Relaxed structures: amorphous Si64Mg27Ca9 oxynitride with 23% N

A learned potential made each cell by melting and quenching, and DFT then relaxed it at 0 K.

A cell of the glass, with its volume free (Ca4Mg11N14O46Si26), relaxed in r2SCAN+rVV10:
101
Lattice="10.6908 0 0 0 10.6908 0 0 0 10.6908" pbc="T T T"
N 8.744 6.831 0.031
Si 2.103 7.596 0.335
Mg 1.838 5.047 0.583
O 0.906 3.338 0.687
O 7.71 0.384 0.873
O 6.724 2.792 0.883
N 2.965 0.75 1.099
Si 5.598 3.989 1.084
Mg 8.233 4.846 1.146
N 0.832 6.854 1.077
N 6.296 5.455 1.225
O 2.958 8.693 1.186
Si 9.869 6.97 1.341
Ca 5.44 9.748 1.352
Si 7.31 1.624 1.869
O 9.442 8.477 1.856
Si 2.552 10.052 2.042
Mg 1.684 2.279 2.101
O 9.58 5.653 2.245
O 4.756 3.384 2.342
O 0.946 9.967 2.303
O 2.308 4.554 2.418
O 8.675 2.233 2.497
O 6.26 0.922 2.865
O 5.349 8.113 2.895
Mg 5.95 6.304 2.975
Si 10.349 9.234 3.002
Si 3.553 4.008 3.24
N 3.581 10.043 3.377
O 9.361 10.53 3.408
O 0.418 1.991 3.57
Ca 0.683 5.824 3.56
Mg 4.475 1.199 3.717
Si 9.59 1.495 3.696
O 3.053 2.612 3.89
O 7.524 6.242 3.947
O 4.266 5.298 4
N 10.625 8.044 4.126
Si 4.549 8.856 4.088
Mg 7.71 10.391 4.663
O 5.753 9.813 4.854
O 9.424 4.256 4.98
Mg 1.874 1.599 5.111
N 8.625 1.61 5.09
Si 8.249 5.493 5.103
O 0.965 10.637 5.34
O 2.048 5.646 5.44
Si 3.605 5.999 5.385
N 4.137 7.687 5.379
Si 9.837 8.053 5.57
O 4.173 1.012 5.723
Si 8.432 3.125 5.826
N 7.164 4.364 5.908
N 8.419 9.028 5.984
Si 5.355 0.072 6.18
N 9.07 6.559 6.162
O 4.481 5.267 6.564
O 1.482 2.562 6.704
O 0.322 8.349 6.749
Si 0.888 9.941 6.732
O 6.659 0.735 6.836
Ca 0.321 4.716 6.946
Si 7.897 7.67 6.904
Si 4.905 7.892 6.919
Si 6.079 5.069 7.022
Mg 8.834 0.759 7.147
N 6.311 6.904 7.083
O 8.919 2.856 7.34
O 5.198 9.495 7.277
O 2.377 9.707 7.406
O 10.512 10.538 7.818
O 5.756 3.818 8.172
O 3.875 7.635 8.207
Si 1.801 2.463 8.254
O 3.057 3.493 8.546
N 8.508 7.785 8.488
Mg 6.12 0.212 8.748
O 7.688 5.225 8.709
Mg 10.453 8.666 8.697
Si 2.945 8.923 8.671
O 10.475 5.875 8.755
O 0.445 3.121 8.893
Mg 7.832 3.264 8.898
O 7.965 0.978 9.074
O 2.12 1.145 9.149
Si 4.545 3.144 9.102
Si 8.955 6.168 9.097
N 4.779 1.54 9.52
O 1.657 8.389 9.569
O 3.827 9.866 9.667
Si 3.382 0.749 10.131
Ca 5.309 6.453 10.053
Si 8.081 8.29 10.066
O 9.194 9.543 10.159
Si 8.807 0.426 10.343
O 6.547 8.732 10.279
Si 10.454 2.889 10.362
O 9.057 3.679 10.432
O 4.599 4.063 10.469
O 10.123 1.293 10.638
O 3.139 6.42 10.631

A cell of the glass, with its volume free (Ca3Mg11N14O47Si27), relaxed in r2SCAN+rVV10:
102
Lattice="10.804 0 0 0 10.804 0 0 0 10.804" pbc="T T T"
Si 8.129 2.979 0.131
O 8.251 4.53 0.087
Mg 10.007 0.598 0.174
Mg 2.697 4.647 0.205
Si 4.985 6.556 0.15
O 6.623 2.438 0.508
Si 4.166 0.517 0.589
O 4.506 5.106 0.563
N 3.705 7.729 0.579
O 6.42 7.13 0.674
O 0.89 1.689 0.807
Mg 6.519 9.038 1.048
O 9.133 2.131 1.135
Mg 8.133 6.142 1.067
O 1.449 6.234 1.096
O 3.107 10.208 1.181
O 10.775 4.309 1.724
N 4.353 1.685 1.846
O 10.453 10.371 1.879
Si 6.008 2.097 1.976
Si 0.512 2.805 2.019
Si 3.637 8.778 1.965
Si 0.212 5.871 2.073
O 9.713 6.75 2.132
O 8.087 9.001 2.275
Mg 1.513 10.445 2.341
O 2.13 3.235 2.353
O 5.113 9.149 2.529
O 6.849 0.945 2.733
O 6.059 3.46 2.859
N 2.216 8.563 2.855
Si 9.458 9.61 2.867
Mg 8.758 1.656 3.017
Si 3.203 2.128 3.073
O 7.843 5.4 3.078
O 10.642 2.305 3.378
O 0.911 6.17 3.578
N 2.301 0.87 3.708
Mg 6.736 9.889 3.653
Si 7.066 4.248 3.797
Si 1.125 7.818 3.817
O 10.384 8.576 3.848
O 8.859 10.701 3.945
Mg 8.651 6.95 3.968
O 3.715 3.089 4.34
O 8.055 3.014 4.454
O 6.932 7.863 4.467
Ca 1.319 3.905 4.649
O 6.342 4.819 5.148
O 4.182 7.793 5.177
Si 2.042 0.592 5.352
O 1.485 8.06 5.413
Si 5.776 8.002 5.547
Mg 9.56 0.242 5.644
O 9.959 4.153 5.684
O 9.732 6.685 5.71
O 0.611 0.006 5.949
O 4.905 1.448 5.993
Si 3.771 2.669 5.982
Si 8.715 3.161 5.975
Si 2.957 8.512 6.02
N 6.009 9.721 5.998
N 3.172 10.203 5.951
N 2.206 2.074 6.273
O 1.285 5.343 6.395
Mg 10.381 8.434 6.363
Si 5.99 4.102 6.54
Si 10.499 5.5 6.516
O 8.729 9.572 6.54
Si 4.69 10.73 6.502
N 9.293 1.818 6.841
N 4.418 3.927 6.912
O 5.935 7.021 6.856
N 7.384 3.385 7.116
Si 7.323 9.847 7.226
Mg 0.525 1.646 7.378
O 2.968 8.092 7.558
Ca 3.116 5.808 7.716
Si 7.998 1.948 8.007
O 9.934 5.232 8.036
N 7.06 0.542 8.086
O 4.55 10.652 8.164
N 10.34 7.891 8.251
Si 6.38 7.301 8.418
O 7.754 6.478 8.552
N 6.671 8.969 8.592
Si 9.365 6.581 8.759
Ca 2.477 9.853 8.886
Si 5.925 10.464 9.125
O 0.86 0.929 9.157
O 5.163 6.658 9.273
O 8.553 2.27 9.487
O 2.372 6.156 9.668
O 1.877 3.405 9.832
Si 10.328 8.441 9.844
Si 1.736 1.883 10.144
O 3.182 1.11 10.209
O 9.558 9.773 10.172
O 9.553 7.001 10.377
O 1.14 8.496 10.431
N 5.533 10.569 10.733
Si 2.154 7.235 10.803

A cell of the glass, with its volume free (Ca4Mg11N14O46Si26), relaxed in r2SCAN+rVV10:
101
Lattice="10.8978 0 0 0 10.8978 0 0 0 10.8978" pbc="T T T"
O 2.99 9.487 0.109
O 7.596 7.564 0.3
O 3.596 4.656 0.433
Si 10.379 0.727 0.708
N 10.171 4.211 0.692
N 0.372 10.131 0.789
O 6.217 1.043 0.922
Si 7.644 1.83 0.86
Si 0.741 3.367 0.904
Si 7.425 6.021 0.955
O 8.835 0.669 1.218
Mg 4.494 1.787 1.267
N 5.889 5.815 1.563
O 4.754 8.361 1.631
N 0.422 1.861 1.666
Si 4.517 4.772 1.743
N 7.889 3.062 2.018
O 1.565 4.333 1.952
Mg 3.349 9.703 1.982
O 3.024 0.792 2.065
Si 9.164 4.158 2.132
O 8.458 5.693 2.189
O 4.856 3.349 2.36
Si 5.138 7.052 2.436
Si 0.42 9.541 2.454
O 1.746 8.587 2.642
O 3.817 6.016 2.673
Si 1.643 1.349 2.762
O 9.916 9.219 3.075
O 0.996 10.87 3.403
Si 1.126 4.146 3.526
N 10.281 4.129 3.465
Mg 2.309 6.954 3.503
Mg 6.485 2.904 3.603
N 1.915 2.65 3.908
O 5.899 7.301 3.903
Ca 8.871 0.057 4.087
O 1.49 5.469 4.424
O 5.13 9.837 4.379
O 4.065 1.184 4.711
N 6.828 1.196 4.714
Mg 7.073 5.554 4.732
O 3.509 7.833 4.799
Si 9.652 3.503 4.925
O 5.554 4.346 4.863
O 9.769 1.913 5.035
O 8.072 3.864 4.965
Si 5.057 8.316 4.955
Si 5.453 0.414 5.141
Si 2.83 2.086 5.284
Ca 1.858 9.915 5.392
O 0.23 7.951 5.601
Mg 10.888 6.062 5.659
O 1.849 1.085 6.025
O 10.54 10.403 6.048
O 10.519 4.228 6.12
O 3.499 3.27 6.184
O 7.859 6.419 6.192
O 8.424 8.916 6.16
Mg 7.563 2.297 6.256
Si 4.945 4.044 6.321
Si 10.063 8.932 6.381
N 5.757 8.296 6.525
Mg 10.823 1.335 6.571
O 5.379 0.094 6.806
Si 7.395 7.795 6.837
Ca 2.783 7.198 6.894
O 4.503 5.502 7.014
O 3.319 9.329 7.066
O 6.05 3.292 7.309
Si 4.865 9.538 7.449
O 8.922 1.793 7.624
Mg 0.608 4.223 7.84
O 0.817 6.27 7.779
O 10.19 8.503 7.943
O 0.894 2.33 7.984
O 7.558 7.692 8.49
Si 4.277 5.632 8.665
O 3.056 4.492 8.818
Si 0.143 7.411 8.778
O 9.785 3.869 8.971
O 3.74 7.106 8.953
O 5.256 9.616 9.013
Si 9.141 2.222 9.158
Mg 6.74 3.899 9.183
Ca 5.807 0.875 9.408
Si 1.032 1.669 9.422
O 1.703 0.182 9.454
O 5.508 5.231 9.523
O 1.16 8.363 9.614
N 9.901 6.579 9.722
Si 8.207 6.981 9.771
N 10.352 1.375 10.021
N 7.713 2.278 10.053
O 4.3 2.375 10.204
Si 3.229 3.578 10.165
Si 9.57 4.938 10.203
N 7.903 5.297 10.347
Mg 4.397 8.387 10.295
N 1.664 2.96 10.427
Si 1.526 9.752 10.424

A cell of the glass, with its volume free (Ca4Mg11N14O46Si26), relaxed in r2SCAN+rVV10:
101
Lattice="10.755 0 0 0 10.755 0 0 0 10.755" pbc="T T T"
Mg 0.309 6.812 0.014
Mg 2.145 3.556 0.126
O 1.075 5.118 0.574
O 5.169 5.86 0.679
Mg 8.493 9.125 0.841
O 7.818 1.595 0.871
N 5.676 3.277 0.862
Si 5.309 7.529 0.924
Si 4.566 1.895 0.984
O 6.818 8.07 0.986
O 10.211 8.209 1.101
O 3.041 2.341 1.313
O 8.358 4.217 1.287
N 2.02 8.949 1.421
Si 7.22 2.973 1.527
O 5.016 0.853 2.108
Si 1.021 5.181 2.192
Si 0.52 8.84 2.173
Mg 4.21 5.514 2.438
O 4.673 7.505 2.434
O 10.26 5.782 2.467
O 0.97 3.656 2.74
O 2.332 5.963 2.696
O 0.005 10.338 2.728
Si 8.932 4.904 2.781
O 8.238 9.631 2.762
Ca 2.452 0.653 2.861
Mg 6.717 0.516 2.985
Mg 2.806 7.922 3.046
N 7.033 2.798 3.226
N 7.606 5.652 3.474
Ca 6.769 7.994 3.456
O 0.789 8.04 3.577
O 8.755 1.114 3.656
Si 9.385 10.369 3.66
O 9.441 3.697 3.788
Si 6.578 4.33 3.955
O 3.191 9.596 3.962
N 5.055 4.852 4.071
O 2.934 3.455 4.223
O 5.949 10.02 4.227
Si 1.33 3.272 4.292
Si 8.398 2.594 4.449
O 0.954 1.761 4.633
Si 4.496 9.819 4.859
Si 3.919 4.35 5.182
N 9.722 9.849 5.295
O 7.311 3.897 5.385
O 0.939 4.458 5.367
Mg 0.387 8.229 5.448
O 7.879 7.863 5.458
O 4.077 0.479 5.626
Mg 7.755 5.934 5.605
O 4.692 8.307 5.59
O 3.374 5.893 5.692
Mg 10.448 1.033 5.94
O 8.832 2.074 5.921
Si 8.514 9.082 6.27
Si 4.383 6.95 6.419
N 4.14 3.351 6.518
O 10.357 6.351 6.544
Si 4.396 1.703 6.644
Si 0.547 5.032 6.807
O 5.749 6.097 6.756
O 7.449 10.047 6.997
O 5.966 1.435 7.087
O 1.302 8.303 7.179
Ca 7.61 3.086 7.509
O 10.493 3.862 7.559
N 8.107 5.756 7.582
O 9.293 8.406 7.632
O 0.066 1.151 7.829
O 1.707 5.665 7.813
Si 9.367 6.768 7.879
Si 6.491 0.134 7.96
O 3.478 1.395 7.99
N 3.794 7.442 7.951
Si 2.114 7.285 8.12
Si 6.589 6.025 8.218
Mg 3.081 3.452 8.275
N 5.129 10.024 8.515
Si 10.726 2.578 8.617
Ca 0.284 9.924 8.831
O 6.3 7.527 8.85
Si 4.893 8.368 8.937
O 7.343 0.962 9.065
Si 3.829 0.296 9.179
O 1.419 2.929 9.239
N 6.5 4.733 9.313
O 9.825 6.379 9.39
N 9.314 2.662 9.575
N 2.49 10.202 9.639
O 1.73 7.675 9.708
O 3.794 4.203 9.911
Mg 8.65 4.664 9.947
Si 8.551 1.241 10.163
O 4.607 1.226 10.253
O 9.28 10.561 10.362
Si 5.287 4.505 10.458
N 4.292 8.294 10.545
Si 2.665 8.883 10.65

A cell of the glass, with its volume free (Ca4Mg11N14O48Si27), relaxed in r2SCAN+rVV10:
104
Lattice="10.8617 0 0 0 10.8617 0 0 0 10.8617" pbc="T T T"
N 1.56 0.65 0.027
N 5.253 0.907 0.121
O 2.461 3.414 0.152
O 3.321 8.291 0.157
Mg 3.726 10.274 0.303
Mg 4.582 2.738 0.426
O 8.154 1.389 0.509
Si 9.098 2.731 0.534
Si 2.408 6.982 0.546
O 6.637 5.107 0.611
Si 10.301 6.712 0.624
Si 6.645 0.75 1.001
O 9.598 8.132 1.206
O 7.043 10.092 1.201
O 6.669 7.617 1.413
Si 1.372 0.093 1.629
O 10.602 5.632 1.836
Si 6.861 6.124 1.886
N 8.962 3.245 2.088
O 2.624 6.395 2.051
O 0.619 9.572 2.076
O 2.893 10.735 2.088
O 0.365 1.272 2.216
O 4.91 3.374 2.331
O 8.257 5.711 2.53
O 6.581 1.39 2.627
Si 10.014 9.034 2.56
Si 9.615 4.647 2.745
Mg 3.921 5.068 2.695
Mg 8.676 1.289 2.939
Mg 7.05 9.217 2.887
O 5.733 5.946 3.181
N 8.981 10.097 3.294
Si 5.706 2.53 3.499
O 0.175 3.757 3.521
Si 0.489 2.128 3.607
O 10.255 7.751 3.657
Ca 1.282 6.195 3.813
O 5.49 9.655 4.031
O 7.599 7.556 4.123
N 1.941 1.79 4.263
O 3.002 4.513 4.343
Ca 3.153 10.465 4.265
O 6.933 3.223 4.387
O 9.613 5.357 4.384
O 10.017 1.647 4.509
Si 9.118 6.935 4.501
Si 6.344 6.591 4.589
O 2.535 8.113 4.649
N 4.606 2.184 4.775
Si 3.003 2.91 4.834
Mg 9.944 10.539 5.067
Mg 10.041 3.541 5.398
O 5.284 7.442 5.443
O 7.084 5.538 5.516
Si 5.474 9.114 5.523
Si 7.049 3.939 5.869
O 9.195 7.314 6.049
Si 1.697 8.158 6.014
N 0.706 9.554 6.051
O 1.146 6.62 6.228
O 6.838 9.453 6.319
O 4.195 9.737 6.313
O 8.447 3.523 6.531
Ca 3.324 5.708 6.478
Si 4.71 2.395 6.563
N 3.043 2.98 6.581
N 5.696 3.805 6.879
O 0.258 3.389 6.972
O 9.198 10.094 7.037
O 5.284 1.177 7.352
O 2.643 8.135 7.484
Si 10.735 9.595 7.492
Si 9.296 7.131 7.634
Si 1.728 3.254 7.669
Si 7.727 9.544 7.65
Si 3.748 9.33 7.871
Mg 9.518 3.811 8.141
O 4.736 6.047 8.13
O 9.772 5.72 8.17
O 8.019 7.984 8.229
O 10.541 8.095 8.158
Si 5.515 4.655 8.396
N 2.042 4.719 8.513
Mg 0.883 6.413 8.546
O 5.075 8.802 8.631
O 0.388 10.493 8.701
N 1.6 2.043 8.856
O 7.024 5.219 8.875
O 7.309 10.363 8.934
N 3.221 10.525 8.891
Mg 5.484 0.352 9.029
Si 1.763 0.366 9.172
N 4.648 3.76 9.533
Mg 4.453 7.288 9.619
Si 3.13 4.456 9.772
O 8.533 3.662 10.103
Si 7.774 5.097 10.289
Si 1.302 2.319 10.512
O 3.392 5.878 10.567
O 8.899 6.243 10.639
Ca 7.79 8.706 10.595
N 0.87 6.906 10.658
O 10.631 2.728 10.799

A cell of the glass, with its volume free (Ca3Mg12N14O48Si27), relaxed in r2SCAN+rVV10:
104
Lattice="10.7866 0 0 0 10.7866 0 0 0 10.7866" pbc="T T T"
Si 3.702 5.057 0.188
O 4.71 3.78 0.331
Si 3.099 0.867 0.532
Mg 4.16 7.991 0.615
O 10.612 6.878 0.738
Si 8.271 2.137 0.758
Si 10.191 8.397 0.833
O 5.96 8.674 0.76
O 8.613 8.665 0.843
Mg 6.223 10.753 0.901
O 0.475 4.224 1.016
O 2.066 10.499 1.098
O 6.751 2.466 1.244
Si 5.68 3.635 1.642
N 8.816 4.875 1.619
O 3.089 5.357 1.63
O 2.435 7.949 1.598
Mg 1.275 6.088 1.811
Si 7.232 8.536 1.841
O 3.309 1.72 1.87
N 9.524 2.069 1.881
Si 10.045 3.76 1.97
O 6.233 5.104 2.019
O 0.089 9.171 2.115
Si 1.726 9.283 2.131
Si 7.722 5.612 2.645
N 6.958 10.045 2.621
N 7.322 7.255 2.929
N 4.958 3.239 3.135
Si 3.55 2.179 3.402
O 10.585 3.963 3.515
Ca 4.127 5.677 3.589
O 2.163 9.649 3.626
Mg 9.232 1.212 3.833
O 1.155 6.213 3.835
O 2.142 2.627 4.032
O 7.063 1.419 4.169
N 8.071 4.699 4.215
Si 7.094 10.508 4.195
Si 5.704 2.31 4.41
O 3.953 7.783 4.387
Mg 1.501 4.333 4.581
Mg 6.045 7.789 4.643
N 4.364 1.36 4.668
Si 9.564 4.071 4.787
Si 2.698 8.67 4.831
O 9.627 7.5 4.866
N 8.621 10.226 4.882
O 5.785 5.9 4.982
Si 0.287 6.786 5.096
O 5.866 9.892 5.175
O 9.541 2.522 5.299
Si 6.866 4.831 5.383
O 3.248 4.745 5.475
O 6.129 3.324 5.698
N 1.312 8.074 5.722
Si 8.922 8.776 5.675
N 10.617 5.066 5.863
O 3.22 9.834 5.863
Ca 2.507 1.365 6.018
O 0.63 0.132 6.22
O 7.512 8.195 6.342
Si 4.746 9.964 6.407
Si 0.65 9.382 6.728
O 7.536 5.284 6.787
Mg 10.093 1.464 6.939
Si 3.71 4.752 6.989
O 9.9 8.921 6.986
O 4.608 0.489 7.383
Mg 5.472 2.215 7.411
O 0.883 2.948 7.401
Si 10.61 4.255 7.447
N 5.073 8.64 7.43
O 3.74 3.24 7.622
O 5.069 5.49 7.637
O 9.196 3.441 7.718
O 2.643 5.815 7.719
Si 6.752 8.555 7.808
Si 6.659 5.645 8.088
O 1.473 9.392 8.128
N 7.103 1.898 8.501
Mg 4.083 7.239 8.523
O 6.884 7.125 8.646
O 9.53 0.658 8.671
N 7.055 9.896 8.734
N 0.059 5.216 8.787
Mg 2.246 2.899 8.902
Si 8.038 3.215 8.853
Si 7.934 0.483 9.018
Si 1.605 5.702 9.007
Mg 4.862 10.18 9.085
O 7.152 4.565 9.173
O 1.728 7.149 9.636
Si 1.699 8.759 9.578
O 3.305 9.003 9.822
O 2.482 4.598 9.916
O 2.149 1.497 10.158
O 8.864 3.054 10.281
O 4.345 6.368 10.291
O 0.298 9.188 10.382
Ca 10.763 0.757 10.659
Mg 9.884 5.258 10.682
O 4.556 0.424 10.766
O 7.989 0.669 10.777
